Relaxed structures from a DFT study of an adlayer of TiCp on Si-terminated C54-TiSi2(111)

They can include metastable forms and reference structures, such as a clean host or a free molecule. Learned potentials proposed many of the starting structures, and made any amorphous part.

A slab (C15H15Si48Ti27), relaxed in rev-vdW-DF2 with the first 30 atoms held:
105
Lattice="11.8869 0 0 -3.2621 11.4608 0 0 0 25" pbc="T T F"
Si 0.07 2.651 6
Si 6.014 2.651 6
Si 2.945 6.471 6
Si 8.889 6.471 6
Si -0.123 10.292 6
Si 5.82 10.292 6
Si 3.042 1.896 6.934
Si 8.986 1.896 6.934
Si -0.026 5.716 6.934
Si 5.917 5.716 6.934
Si 2.849 9.536 6.934
Si 8.792 9.536 6.934
Ti 5.072 0.384 7.256
Ti 11.016 0.384 7.256
Ti 2.004 4.204 7.256
Ti 7.947 4.204 7.256
Ti -1.065 8.024 7.256
Ti 4.879 8.024 7.256
Ti -0.968 3.448 8.19
Ti 4.975 3.448 8.19
Ti 1.907 7.269 8.19
Ti 7.85 7.269 8.19
Ti -1.162 11.089 8.19
Ti 4.782 11.089 8.19
Si 1.062 1.936 8.512
Si 7.005 1.936 8.512
Si 3.937 5.757 8.512
Si 9.88 5.757 8.512
Si 0.868 9.577 8.512
Si 6.812 9.577 8.512
Si 0.953 5.02 9.447
Si 6.892 5.022 9.447
Si 3.827 8.845 9.448
Si 3.987 1.203 9.461
Si 9.922 1.197 9.459
Si -2.152 8.845 9.462
Si -0.173 7.251 9.728
Si 2.728 11.075 9.737
Si 8.664 11.094 9.734
Si 2.923 3.434 9.753
Si 8.876 3.441 9.753
Si 5.8 7.261 9.756
Si -0.057 2.668 10.529
Si 5.886 2.668 10.517
Si 8.754 6.488 10.52
Si -0.27 10.342 10.513
Si 5.683 10.328 10.536
Si 2.817 6.48 10.578
Ti -1.06 4.994 10.986
Ti 4.865 4.976 10.981
Ti 1.753 8.777 10.982
Ti 2.017 1.215 11.226
Ti 7.94 1.204 11.199
Ti 7.726 8.798 11.173
Ti 4.933 0.459 11.893
Ti 10.864 0.469 11.891
Ti 1.887 4.314 11.909
Ti 7.829 4.303 11.899
Ti -1.173 8.103 11.91
Ti 4.73 8.084 11.914
Si -2.379 10.384 12.29
Si 3.561 10.357 12.305
Si 3.823 2.796 12.401
Si 9.753 2.799 12.406
Si 6.572 6.494 12.497
Si 0.7 6.578 12.566
Si 6.169 2.634 12.883
Si 0.201 2.684 12.902
Si 8.983 6.486 12.882
Si -0.074 10.33 12.883
Si 5.947 10.269 12.886
Si 3.049 6.5 13.038
Ti 4.963 4.841 13.783
Ti -1.046 4.901 13.77
Ti 1.915 9.02 13.768
H 3.816 10.944 15.268
H 4.45 0.074 15.449
C 3.015 10.243 15.492
C 1.634 10.553 15.587
H 5.538 2.451 15.713
C 5.31 3.513 15.743
H 7.333 4.45 15.671
H 1.282 5.159 15.703
H 0.02 2.78 15.787
H 9.259 3.23 15.815
H 3.076 3.533 15.825
C -0.457 3.757 15.772
C 10.03 3.997 15.807
C 4.014 4.083 15.82
C 6.259 4.571 15.752
C 0.207 5.014 15.765
C 9.83 5.405 15.841
C 5.554 5.797 15.85
C -0.782 6.031 15.816
H -0.61 7.101 15.8
H 4.119 8.323 15.754
C 3.173 8.857 15.752
C 4.164 5.495 15.893
H 8.878 5.923 15.908
H 5.999 6.789 15.881
C 0.933 9.358 15.905
H 3.363 6.212 16.022
C 1.884 8.309 16.011
H -0.141 9.275 16.056
H 1.657 7.284 16.284

A slab (C15H15Si48Ti27), relaxed in rev-vdW-DF2 with the first 30 atoms held:
105
Lattice="11.8869 0 0 -3.2621 11.4608 0 0 0 25" pbc="T T F"
Si 0.07 2.651 6
Si 6.014 2.651 6
Si 2.945 6.471 6
Si 8.889 6.471 6
Si -0.123 10.292 6
Si 5.82 10.292 6
Si 3.042 1.896 6.934
Si 8.986 1.896 6.934
Si -0.026 5.716 6.934
Si 5.917 5.716 6.934
Si 2.849 9.536 6.934
Si 8.792 9.536 6.934
Ti 5.072 0.384 7.256
Ti 11.016 0.384 7.256
Ti 2.004 4.204 7.256
Ti 7.947 4.204 7.256
Ti -1.065 8.024 7.256
Ti 4.879 8.024 7.256
Ti -0.968 3.448 8.19
Ti 4.975 3.448 8.19
Ti 1.907 7.269 8.19
Ti 7.85 7.269 8.19
Ti -1.162 11.089 8.19
Ti 4.782 11.089 8.19
Si 1.062 1.936 8.512
Si 7.005 1.936 8.512
Si 3.937 5.757 8.512
Si 9.88 5.757 8.512
Si 0.868 9.577 8.512
Si 6.812 9.577 8.512
Si 4.017 1.2 9.447
Si 9.961 1.202 9.446
Si 6.895 5.024 9.449
Si 0.914 5.025 9.462
Si -2.162 8.837 9.457
Si 3.793 8.843 9.462
Si 2.892 3.432 9.732
Si -0.155 7.276 9.732
Si 5.796 7.254 9.742
Si 8.867 3.442 9.757
Si 2.728 11.074 9.755
Si 8.681 11.082 9.751
Si -0.067 2.669 10.522
Si 2.797 6.518 10.509
Si 8.749 6.505 10.536
Si -0.254 10.311 10.53
Si 5.694 10.308 10.52
Si 5.888 2.654 10.563
Ti 2.007 1.177 10.99
Ti 7.937 1.153 10.98
Ti 4.821 4.949 10.986
Ti -1.097 4.979 11.174
Ti 7.742 8.841 11.198
Ti 1.822 8.854 11.224
Ti 4.942 0.5 11.909
Ti 10.894 0.483 11.897
Ti 1.887 4.287 11.913
Ti 7.795 4.263 11.916
Ti -1.223 8.104 11.887
Ti 4.734 8.108 11.893
Si 6.609 6.531 12.325
Si 0.681 6.565 12.291
Si -2.324 10.434 12.37
Si 3.617 10.442 12.398
Si 9.638 2.675 12.503
Si 3.726 2.741 12.617
Si 0.167 2.656 12.884
Si 2.982 6.526 12.876
Si 8.994 6.463 12.888
Si 0.014 10.308 12.901
Si 5.958 10.294 12.891
Si 6.081 2.7 13.012
Ti 1.986 1.026 13.789
Ti 7.991 1.046 13.778
Ti 4.929 5.18 13.772
H 6.125 7.581 15.298
C 5.632 6.638 15.519
H 7.344 5.215 15.62
H -1.752 10.036 15.62
H 11.537 0.504 15.679
C 6.272 5.385 15.694
C 4.234 6.443 15.684
H 3.473 7.218 15.65
H 3.669 10.325 15.673
C -1.56 11.102 15.712
C 4.163 11.292 15.735
C 8.831 0.051 15.768
C 2.98 0.259 15.808
C 0.72 0.661 15.757
C 6.782 1.094 15.81
H 5.708 1.253 15.808
C 9.053 1.453 15.848
H 6.331 10.737 15.782
H 0.674 11.202 15.822
C 2.783 1.661 15.907
C 1.383 1.913 15.882
H 10.013 1.961 15.889
C 7.79 2.095 15.881
H 7.638 3.165 15.945
H 3.561 2.409 15.997
H 0.907 2.887 15.957
C 5.269 4.413 15.971
C 4.01 5.067 15.955
H 3.038 4.608 16.121
H 5.443 3.367 16.199

A slab (C20H20Si48Ti28), relaxed in rev-vdW-DF2 with the first 30 atoms held:
116
Lattice="11.8869 0 0 -3.2621 11.4608 0 0 0 25" pbc="T T F"
Si 0.07 2.651 6
Si 6.014 2.651 6
Si 2.945 6.471 6
Si 8.889 6.471 6
Si -0.123 10.292 6
Si 5.82 10.292 6
Si 3.042 1.896 6.934
Si 8.986 1.896 6.934
Si -0.026 5.716 6.934
Si 5.917 5.716 6.934
Si 2.849 9.536 6.934
Si 8.792 9.536 6.934
Ti 5.072 0.384 7.256
Ti 11.016 0.384 7.256
Ti 2.004 4.204 7.256
Ti 7.947 4.204 7.256
Ti -1.065 8.024 7.256
Ti 4.879 8.024 7.256
Ti -0.968 3.448 8.19
Ti 4.975 3.448 8.19
Ti 1.907 7.269 8.19
Ti 7.85 7.269 8.19
Ti -1.162 11.089 8.19
Ti 4.782 11.089 8.19
Si 1.062 1.936 8.512
Si 7.005 1.936 8.512
Si 3.937 5.757 8.512
Si 9.88 5.757 8.512
Si 0.868 9.577 8.512
Si 6.812 9.577 8.512
Si -2.134 8.836 9.445
Si 3.81 8.836 9.445
Si 3.986 1.204 9.462
Si 9.929 1.203 9.462
Si 0.953 5.018 9.455
Si 6.897 5.018 9.455
Si -0.166 7.252 9.734
Si 5.777 7.252 9.733
Si 2.723 11.075 9.73
Si 8.667 11.075 9.73
Si 2.941 3.445 9.766
Si 8.885 3.445 9.765
Si -0.056 2.678 10.529
Si 5.887 2.678 10.528
Si -0.283 10.318 10.502
Si 5.661 10.318 10.504
Si 2.822 6.473 10.574
Si 8.765 6.474 10.574
Ti -1.044 5.02 11.028
Ti 4.9 5.02 11.027
Ti 1.742 8.771 10.971
Ti 7.685 8.772 10.971
Ti 2.006 1.193 11.238
Ti 7.949 1.193 11.237
Ti 4.934 0.457 11.88
Ti 10.877 0.456 11.881
Ti 1.891 4.306 11.913
Ti 7.835 4.307 11.913
Ti -1.171 8.087 11.924
Ti 4.772 8.086 11.924
Si -2.414 10.326 12.333
Si 3.529 10.325 12.332
Si 3.835 2.789 12.387
Si 9.778 2.789 12.384
Si 0.692 6.548 12.657
Si 6.638 6.549 12.655
Si 0.24 2.627 12.9
Si 6.184 2.627 12.899
Si -0.049 10.314 12.855
Si 5.895 10.312 12.858
Si 3.07 6.485 13.015
Si 9.015 6.485 13.015
Ti -1.016 4.775 13.815
Ti 4.933 4.778 13.814
Ti 1.898 8.948 13.775
Ti 7.846 8.946 13.775
H -2.014 10.714 15.282
H 3.882 10.767 15.278
H 4.551 0.001 15.495
H 10.559 0.017 15.481
C -2.856 10.063 15.506
C 3.059 10.092 15.503
H 3.129 3.09 15.642
H 9.006 3.151 15.639
C 1.693 10.46 15.621
C 7.675 10.468 15.615
H -0.302 2.375 15.704
H 5.736 2.409 15.709
C -0.661 3.401 15.746
C 5.34 3.421 15.747
C 3.966 3.779 15.734
C 9.867 3.809 15.733
H -1.904 8.053 15.723
H 4.064 8.106 15.703
C 3.157 8.697 15.742
C 9.09 8.666 15.75
C 0.15 4.561 15.875
H 1.235 4.572 15.892
C 6.107 4.611 15.874
H 7.191 4.665 15.89
C 3.884 5.192 15.872
C 9.837 5.224 15.872
H 2.975 5.778 15.941
H 8.951 5.842 15.946
C 0.946 9.293 15.937
C 6.896 9.323 15.932
C -0.708 5.685 15.961
C 5.208 5.703 15.96
C 1.851 8.204 16.015
C 7.77 8.209 16.018
H -0.397 6.718 16.067
H 5.483 6.746 16.067
H -0.124 9.256 16.113
H 5.824 9.316 16.105
H 1.595 7.182 16.274
H 7.485 7.195 16.279

A slab (C20H20Si48Ti28), relaxed in rev-vdW-DF2 with the first 30 atoms held:
116
Lattice="11.8869 0 0 -3.2621 11.4608 0 0 0 25" pbc="T T F"
Si 0.07 2.651 6
Si 6.014 2.651 6
Si 2.945 6.471 6
Si 8.889 6.471 6
Si -0.123 10.292 6
Si 5.82 10.292 6
Si 3.042 1.896 6.934
Si 8.986 1.896 6.934
Si -0.026 5.716 6.934
Si 5.917 5.716 6.934
Si 2.849 9.536 6.934
Si 8.792 9.536 6.934
Ti 5.072 0.384 7.256
Ti 11.016 0.384 7.256
Ti 2.004 4.204 7.256
Ti 7.947 4.204 7.256
Ti -1.065 8.024 7.256
Ti 4.879 8.024 7.256
Ti -0.968 3.448 8.19
Ti 4.975 3.448 8.19
Ti 1.907 7.269 8.19
Ti 7.85 7.269 8.19
Ti -1.162 11.089 8.19
Ti 4.782 11.089 8.19
Si 1.062 1.936 8.512
Si 7.005 1.936 8.512
Si 3.937 5.757 8.512
Si 9.88 5.757 8.512
Si 0.868 9.577 8.512
Si 6.812 9.577 8.512
Si 0.935 5.016 9.444
Si 6.878 5.016 9.444
Si 4.024 1.198 9.454
Si 9.966 1.198 9.454
Si -2.152 8.842 9.462
Si 3.791 8.842 9.462
Si 2.902 3.431 9.734
Si 8.845 3.431 9.735
Si -0.15 7.255 9.732
Si 5.793 7.255 9.731
Si 2.747 11.085 9.766
Si 8.69 11.085 9.766
Si 2.784 6.496 10.504
Si 8.727 6.496 10.502
Si -0.252 10.314 10.52
Si 5.691 10.315 10.519
Si -0.053 2.655 10.582
Si 5.889 2.656 10.585
Ti 2.023 1.195 11.024
Ti 7.966 1.196 11.027
Ti -1.131 4.954 10.969
Ti 4.812 4.954 10.968
Ti 1.814 8.834 11.238
Ti 7.757 8.834 11.237
Ti 4.966 0.486 11.913
Ti 10.909 0.487 11.912
Ti 1.891 4.266 11.925
Ti 7.833 4.266 11.925
Ti -1.209 8.096 11.88
Ti 4.733 8.096 11.879
Si 0.641 6.499 12.346
Si 6.584 6.5 12.342
Si -2.311 10.426 12.412
Si 3.634 10.427 12.412
Si 3.77 2.734 12.615
Si 9.708 2.733 12.622
Si 3.003 6.503 12.86
Si 8.944 6.505 12.857
Si 0.039 10.271 12.88
Si 5.985 10.268 12.878
Si 0.192 2.662 13.038
Si 6.14 2.656 13.041
Ti 2.07 0.964 13.807
Ti 8.019 0.96 13.815
Ti -1.019 5.108 13.776
Ti 4.933 5.108 13.774
H 6.103 7.525 15.276
H 0.027 7.575 15.288
H 7.417 5.186 15.471
H 1.459 5.31 15.484
C -0.369 6.59 15.521
C 5.659 6.561 15.511
C 6.353 5.328 15.632
C 0.388 5.394 15.639
H 6.667 10.77 15.648
C -1.734 6.27 15.748
C 4.279 6.313 15.742
H -2.018 10.121 15.71
H 4.057 10.056 15.697
H 0.625 10.692 15.664
C -0.186 11.415 15.717
C 5.818 11.446 15.715
C 3.22 1.363 15.814
C 9.147 1.399 15.827
H 4.147 1.922 15.781
H 10.042 2.009 15.804
H 9.326 6.976 15.765
H 3.49 7.06 15.754
C -1.577 11.114 15.765
C 4.445 11.07 15.763
C 6.935 0.786 15.921
C 0.977 0.873 15.91
C 1.927 1.93 15.942
C -0.511 4.337 15.949
C 5.401 4.32 15.95
H 5.853 0.819 15.998
H -0.1 0.965 15.987
C 7.825 1.893 15.963
H 1.714 2.987 16.038
C 4.123 4.927 16.01
C 10.067 4.876 16.009
H 7.556 2.934 16.083
H -0.248 3.305 16.149
H 5.609 3.277 16.153
H 9.168 4.319 16.248
H 3.197 4.42 16.256

A slab (C25H25Si48Ti29, net moment 0.3 μB), relaxed in rev-vdW-DF2 with the first 30 atoms held:
127
Lattice="11.8869 0 0 -3.2621 11.4608 0 0 0 25" pbc="T T F"
Si 0.07 2.651 6
Si 6.014 2.651 6
Si 2.945 6.471 6
Si 8.889 6.471 6
Si -0.123 10.292 6
Si 5.82 10.292 6
Si 3.042 1.896 6.934
Si 8.986 1.896 6.934
Si -0.026 5.716 6.934
Si 5.917 5.716 6.934
Si 2.849 9.536 6.934
Si 8.792 9.536 6.934
Ti 5.072 0.384 7.256
Ti 11.016 0.384 7.256
Ti 2.004 4.204 7.256
Ti 7.947 4.204 7.256
Ti -1.065 8.024 7.256
Ti 4.879 8.024 7.256
Ti -0.968 3.448 8.19
Ti 4.975 3.448 8.19
Ti 1.907 7.269 8.19
Ti 7.85 7.269 8.19
Ti -1.162 11.089 8.19
Ti 4.782 11.089 8.19
Si 1.062 1.936 8.512
Si 7.005 1.936 8.512
Si 3.937 5.757 8.512
Si 9.88 5.757 8.512
Si 0.868 9.577 8.512
Si 6.812 9.577 8.512
Si 6.895 5.006 9.441
Si -2.13 8.833 9.45
Si 3.816 8.839 9.438
Si 4.019 1.206 9.469
Si 9.929 1.199 9.46
Si 0.957 5.007 9.458
Si 2.954 3.433 9.744
Si -0.167 7.235 9.732
Si 5.786 7.255 9.701
Si 2.741 11.091 9.733
Si 8.67 11.08 9.713
Si 8.88 3.448 9.771
Si -0.058 2.671 10.514
Si -0.276 10.331 10.485
Si 2.791 6.489 10.552
Si 8.741 6.472 10.625
Si 5.67 10.322 10.587
Si 5.934 2.713 10.703
Ti 4.86 5.047 10.949
Ti -1.05 5.011 11.036
Ti 1.744 8.786 10.971
Ti 7.677 8.777 10.965
Ti 2.04 1.206 11.225
Ti 7.991 1.187 11.252
Ti 4.967 0.418 11.909
Ti 10.894 0.419 11.88
Ti 1.967 4.273 11.905
Ti -1.157 8.059 11.918
Ti 4.815 8.057 11.907
Ti 7.819 4.23 11.951
Si -2.365 10.317 12.236
Si 3.556 10.242 12.266
Si 4.021 2.81 12.374
Si 9.841 2.773 12.385
Si 6.793 6.562 12.444
Si 0.736 6.525 12.585
Si -0.013 10.288 12.82
Si 0.31 2.567 12.855
Si 3.107 6.485 12.966
Si 9.15 6.317 13.07
Si 5.91 10.298 13.066
Si 6.344 2.351 13.193
Ti 5.121 4.857 13.686
Ti 8.066 8.876 13.742
Ti 1.868 8.899 13.79
Ti -0.825 4.708 13.869
Ti 7.269 0.221 14.412
H 10.122 0.855 14.843
H -1.159 8.234 14.843
H 8.492 2.919 14.928
H -1.829 10.864 14.976
C -2.073 8.645 15.255
C -2.423 10.014 15.301
C 9.222 0.905 15.448
H 1.563 3.392 15.352
H 6.995 6.5 15.367
H 4.47 7.266 15.417
H 5.568 0.029 15.455
C 8.336 2 15.484
C 6.155 5.852 15.547
H 1.277 6.074 15.491
C 2.189 10.39 15.531
C 0.651 3.934 15.588
C 4.805 6.251 15.573
C 6.212 4.458 15.724
C 0.511 5.339 15.689
H 4.183 9.332 15.719
C 0.871 9.907 15.728
H -0.02 10.52 15.732
H 7.13 3.902 15.772
C 4.008 5.09 15.771
C 8.725 7.899 15.784
C 3.098 9.308 15.758
C 8.168 10.113 15.842
H 11.067 2.29 15.918
C -0.611 3.351 15.878
C 4.874 3.973 15.853
H 2.931 5.046 15.857
H 8.709 6.826 15.93
H 4.557 2.941 15.982
C -0.83 5.621 16.056
C 2.321 8.169 16.07
C 0.961 8.54 16.064
C 7.695 8.806 16.13
H 7.687 11.048 16.068
C 10.362 4.393 16.165
H -1.242 6.593 16.278
C 5.44 11.349 16.302
C 7.262 1.661 16.361
H 2.708 7.202 16.36
H 0.14 7.902 16.351
H 9.325 4.274 16.466
H 5.871 10.38 16.505
H 6.743 8.532 16.58
H 6.427 2.278 16.658
C 7.521 0.375 16.88
H 3.618 11.292 17.568

A slab (C25H25Si48Ti29), relaxed in rev-vdW-DF2 with the first 30 atoms held:
127
Lattice="11.8869 0 0 -3.2621 11.4608 0 0 0 25" pbc="T T F"
Si 0.07 2.651 6
Si 6.014 2.651 6
Si 2.945 6.471 6
Si 8.889 6.471 6
Si -0.123 10.292 6
Si 5.82 10.292 6
Si 3.042 1.896 6.934
Si 8.986 1.896 6.934
Si -0.026 5.716 6.934
Si 5.917 5.716 6.934
Si 2.849 9.536 6.934
Si 8.792 9.536 6.934
Ti 5.072 0.384 7.256
Ti 11.016 0.384 7.256
Ti 2.004 4.204 7.256
Ti 7.947 4.204 7.256
Ti -1.065 8.024 7.256
Ti 4.879 8.024 7.256
Ti -0.968 3.448 8.19
Ti 4.975 3.448 8.19
Ti 1.907 7.269 8.19
Ti 7.85 7.269 8.19
Ti -1.162 11.089 8.19
Ti 4.782 11.089 8.19
Si 1.062 1.936 8.512
Si 7.005 1.936 8.512
Si 3.937 5.757 8.512
Si 9.88 5.757 8.512
Si 0.868 9.577 8.512
Si 6.812 9.577 8.512
Si 6.895 5.005 9.441
Si -2.13 8.832 9.449
Si 3.815 8.838 9.439
Si 4.019 1.203 9.469
Si 9.93 1.198 9.46
Si 0.958 5.005 9.458
Si 2.954 3.431 9.744
Si -0.167 7.234 9.731
Si 5.786 7.253 9.701
Si 2.741 11.089 9.733
Si 8.67 11.079 9.712
Si 8.88 3.446 9.771
Si -0.058 2.67 10.514
Si -0.276 10.33 10.486
Si 2.791 6.487 10.553
Si 8.741 6.47 10.623
Si 5.671 10.32 10.586
Si 5.934 2.71 10.704
Ti 4.86 5.045 10.948
Ti -1.05 5.009 11.035
Ti 1.743 8.784 10.971
Ti 7.678 8.775 10.964
Ti 2.04 1.204 11.225
Ti 7.992 1.183 11.252
Ti 4.967 0.415 11.908
Ti 10.894 0.417 11.879
Ti 1.967 4.27 11.905
Ti -1.157 8.056 11.918
Ti 4.815 8.055 11.908
Ti 7.818 4.228 11.951
Si -2.364 10.314 12.236
Si 3.553 10.237 12.267
Si 4.021 2.806 12.372
Si 9.84 2.77 12.384
Si 6.791 6.56 12.448
Si 0.736 6.521 12.584
Si -0.011 10.283 12.822
Si 0.31 2.564 12.855
Si 3.109 6.481 12.968
Si 9.148 6.314 13.066
Si 5.906 10.299 13.065
Si 6.348 2.345 13.192
Ti 5.122 4.849 13.684
Ti 8.06 8.873 13.741
Ti 1.872 8.892 13.793
Ti -0.83 4.704 13.868
Ti 7.264 0.215 14.41
H 10.123 0.833 14.835
H -1.162 8.228 14.828
H 8.501 2.905 14.932
H -1.832 10.856 14.982
C -2.074 8.635 15.247
C -2.424 10.004 15.304
C 9.224 0.885 15.44
H 1.547 3.368 15.356
H 6.985 6.488 15.382
H 4.457 7.241 15.433
H 5.58 0.009 15.485
C 8.343 1.984 15.485
H 1.28 6.053 15.492
C 2.192 10.37 15.543
C 0.638 3.917 15.59
C 6.149 5.834 15.555
C 4.797 6.226 15.581
C 6.211 4.439 15.72
C 0.508 5.324 15.69
H 4.18 9.308 15.744
C 0.871 9.892 15.728
H -0.018 10.508 15.73
C 4.876 3.947 15.843
H 7.132 3.886 15.763
H 2.927 5.011 15.849
C 4.004 5.06 15.769
C 8.726 7.886 15.773
C 3.096 9.285 15.774
H 11.043 2.285 15.917
C -0.628 3.344 15.878
H 8.711 6.811 15.91
C 8.169 10.099 15.851
H 4.564 2.912 15.964
C -0.831 5.615 16.056
C 2.312 8.147 16.073
C 0.954 8.523 16.059
C 7.697 8.79 16.131
H 7.689 11.032 16.087
C 10.352 4.392 16.164
H -1.238 6.589 16.278
H 0.129 7.887 16.338
C 5.441 11.329 16.293
C 7.273 1.647 16.367
H 2.695 7.178 16.363
H 9.313 4.282 16.463
H 5.867 10.355 16.487
H 6.747 8.512 16.583
H 6.443 2.269 16.672
C 7.528 0.358 16.88
H 3.627 11.276 17.571

A slab (C25H25Si48Ti29), relaxed in rev-vdW-DF2 with the first 30 atoms held:
127
Lattice="11.8869 0 0 -3.2621 11.4608 0 0 0 25" pbc="T T F"
Si 0.07 2.651 6
Si 6.014 2.651 6
Si 2.945 6.471 6
Si 8.889 6.471 6
Si -0.123 10.292 6
Si 5.82 10.292 6
Si 3.042 1.896 6.934
Si 8.986 1.896 6.934
Si -0.026 5.716 6.934
Si 5.917 5.716 6.934
Si 2.849 9.536 6.934
Si 8.792 9.536 6.934
Ti 5.072 0.384 7.256
Ti 11.016 0.384 7.256
Ti 2.004 4.204 7.256
Ti 7.947 4.204 7.256
Ti -1.065 8.024 7.256
Ti 4.879 8.024 7.256
Ti -0.968 3.448 8.19
Ti 4.975 3.448 8.19
Ti 1.907 7.269 8.19
Ti 7.85 7.269 8.19
Ti -1.162 11.089 8.19
Ti 4.782 11.089 8.19
Si 1.062 1.936 8.512
Si 7.005 1.936 8.512
Si 3.937 5.757 8.512
Si 9.88 5.757 8.512
Si 0.868 9.577 8.512
Si 6.812 9.577 8.512
Si 0.964 5.007 9.443
Si 6.868 4.997 9.445
Si 3.814 8.84 9.439
Si 4.038 1.201 9.453
Si 9.951 1.192 9.46
Si -2.139 8.835 9.466
Si 2.937 3.426 9.732
Si 8.858 3.43 9.74
Si -0.16 7.246 9.707
Si 5.811 7.258 9.727
Si 2.744 11.097 9.727
Si 8.694 11.089 9.761
Si 8.709 6.482 10.509
Si 5.701 10.313 10.526
Si -0.036 2.71 10.594
Si 2.779 6.505 10.581
Si -0.271 10.343 10.576
Si 5.903 2.666 10.746
Ti -1.083 5.028 10.949
Ti 4.794 4.987 10.96
Ti 1.741 8.808 11.001
Ti 2.038 1.227 11.068
Ti 7.992 1.177 11.177
Ti 7.766 8.82 11.219
Ti 4.961 0.379 11.916
Ti 10.935 0.463 11.912
Ti 1.977 4.226 11.94
Ti 7.821 4.233 11.922
Ti 4.76 8.034 11.883
Ti -1.136 8.059 11.893
Si 3.622 10.28 12.178
Si 9.87 2.822 12.31
Si 6.644 6.459 12.328
Si 0.809 6.526 12.41
Si -2.256 10.406 12.392
Si 3.968 2.667 12.534
Si 9.015 6.452 12.845
Si 6.037 10.172 12.879
Si 0.277 2.639 13.046
Si 3.177 6.359 13.005
Si 0.069 10.201 13.007
Si 6.469 2.263 13.184
Ti 5.239 4.732 13.7
Ti -1.016 4.966 13.748
Ti 2.204 8.829 13.766
Ti 2 0.948 13.881
Ti 7.683 0.177 14.273
H 10.565 0.946 14.482
H 8.78 2.876 14.833
C 9.704 0.889 15.139
H 1.065 6.484 15.186
C 8.758 1.918 15.343
H 7.163 6.476 15.315
H -1.444 7.547 15.292
H 4.606 7.114 15.395
H 0.703 10.709 15.439
C 6.353 5.778 15.508
C 0.156 5.979 15.471
C -1.156 6.523 15.519
C 2.823 10.25 15.452
C 4.988 6.125 15.573
C 1.45 9.973 15.612
H 8.51 10.955 15.56
H 3.048 11.329 15.58
C 0.73 0.145 15.738
H -0.144 2.189 15.723
H 7.377 3.825 15.737
C 6.454 4.383 15.709
C 0.733 1.562 15.777
C 0.083 4.62 15.822
C 4.232 4.95 15.825
H 4.619 8.95 15.801
C 3.539 9.059 15.786
C 5.139 3.864 15.9
H 0.933 3.965 15.902
H 3.15 4.9 15.911
C 9.849 5.476 15.89
C 2.069 1.982 16.019
C 1.293 8.649 16.035
H 6.619 10.299 16.049
C -1.225 11.154 15.975
C 6.091 11.247 15.973
C 2.874 0.834 16.146
H 4.882 2.82 16.055
H 2.44 2.994 16.117
C 10.615 4.302 16.083
H 8.783 5.567 16.054
C 2.581 8.069 16.112
H -0.96 10.106 16.055
C 7.823 1.462 16.316
H 0.358 8.173 16.293
H 3.933 0.849 16.386
H 10.232 3.351 16.434
H 2.795 7.053 16.425
C 8.229 0.165 16.724
H 6.993 2.022 16.736
H 4.448 11.002 17.447

A slab (C25H25Si48Ti29, net moment 0.2 μB), relaxed in rev-vdW-DF2 with the first 30 atoms held:
127
Lattice="11.8869 0 0 -3.2621 11.4608 0 0 0 25" pbc="T T F"
Si 0.07 2.651 6
Si 6.014 2.651 6
Si 2.945 6.471 6
Si 8.889 6.471 6
Si -0.123 10.292 6
Si 5.82 10.292 6
Si 3.042 1.896 6.934
Si 8.986 1.896 6.934
Si -0.026 5.716 6.934
Si 5.917 5.716 6.934
Si 2.849 9.536 6.934
Si 8.792 9.536 6.934
Ti 5.072 0.384 7.256
Ti 11.016 0.384 7.256
Ti 2.004 4.204 7.256
Ti 7.947 4.204 7.256
Ti -1.065 8.024 7.256
Ti 4.879 8.024 7.256
Ti -0.968 3.448 8.19
Ti 4.975 3.448 8.19
Ti 1.907 7.269 8.19
Ti 7.85 7.269 8.19
Ti -1.162 11.089 8.19
Ti 4.782 11.089 8.19
Si 1.062 1.936 8.512
Si 7.005 1.936 8.512
Si 3.937 5.757 8.512
Si 9.88 5.757 8.512
Si 0.868 9.577 8.512
Si 6.812 9.577 8.512
Si 6.895 5.005 9.441
Si -2.13 8.833 9.449
Si 3.815 8.839 9.439
Si 4.019 1.205 9.469
Si 9.929 1.199 9.46
Si 0.957 5.006 9.458
Si 2.953 3.432 9.744
Si -0.168 7.235 9.731
Si 5.785 7.253 9.701
Si 2.74 11.09 9.734
Si 8.669 11.08 9.712
Si 8.88 3.447 9.772
Si -0.058 2.67 10.515
Si -0.277 10.33 10.484
Si 2.791 6.487 10.551
Si 8.741 6.471 10.625
Si 5.67 10.322 10.586
Si 5.933 2.711 10.703
Ti 4.859 5.046 10.948
Ti -1.05 5.011 11.036
Ti 1.743 8.785 10.971
Ti 7.677 8.776 10.963
Ti 2.039 1.204 11.226
Ti 7.991 1.185 11.255
Ti 4.964 0.417 11.908
Ti 10.892 0.419 11.879
Ti 1.965 4.273 11.905
Ti -1.16 8.058 11.917
Ti 4.814 8.057 11.907
Ti 7.816 4.229 11.952
Si -2.368 10.315 12.235
Si 3.551 10.239 12.268
Si 4.017 2.809 12.373
Si 9.838 2.772 12.386
Si 6.79 6.562 12.445
Si 0.731 6.523 12.586
Si -0.018 10.288 12.82
Si 0.308 2.567 12.856
Si 3.103 6.487 12.964
Si 9.145 6.317 13.07
Si 5.9 10.306 13.069
Si 6.34 2.349 13.192
Ti 5.115 4.856 13.684
Ti 8.054 8.877 13.739
Ti 1.862 8.897 13.791
Ti -0.834 4.707 13.87
Ti 7.254 0.217 14.414
H 10.105 0.861 14.842
H -1.172 8.237 14.844
H 8.47 2.921 14.928
H -1.843 10.866 14.975
C -2.086 8.647 15.255
C -2.438 10.017 15.299
C 9.206 0.909 15.448
H 1.551 3.39 15.359
H 6.984 6.496 15.375
H 4.462 7.269 15.411
H 5.552 0.025 15.462
C 8.316 2.001 15.484
H 1.262 6.073 15.498
C 2.173 10.386 15.537
C 0.637 3.932 15.593
C 6.142 5.849 15.552
C 4.793 6.252 15.569
C 6.194 4.456 15.729
C 0.496 5.337 15.694
H 4.17 9.336 15.736
C 0.856 9.898 15.726
H -0.037 10.508 15.729
H 7.111 3.898 15.784
H 2.914 5.051 15.841
C 3.992 5.093 15.763
C 8.711 7.901 15.781
C 3.085 9.307 15.765
C 8.152 10.115 15.837
H 11.054 2.287 15.919
C -0.625 3.348 15.88
C 4.855 3.974 15.851
H 8.696 6.828 15.927
H 4.534 2.943 15.979
C -0.846 5.618 16.059
C 2.31 8.164 16.071
C 0.949 8.531 16.06
C 7.679 8.808 16.124
H 7.67 11.05 16.06
C 10.346 4.39 16.165
H -1.26 6.59 16.281
H 0.129 7.89 16.342
C 5.428 11.352 16.304
C 7.243 1.659 16.361
H 2.7 7.199 16.363
H 9.309 4.271 16.463
H 5.861 10.384 16.508
H 6.725 8.533 16.571
H 6.405 2.273 16.657
C 7.506 0.375 16.881
H 3.605 11.289 17.569
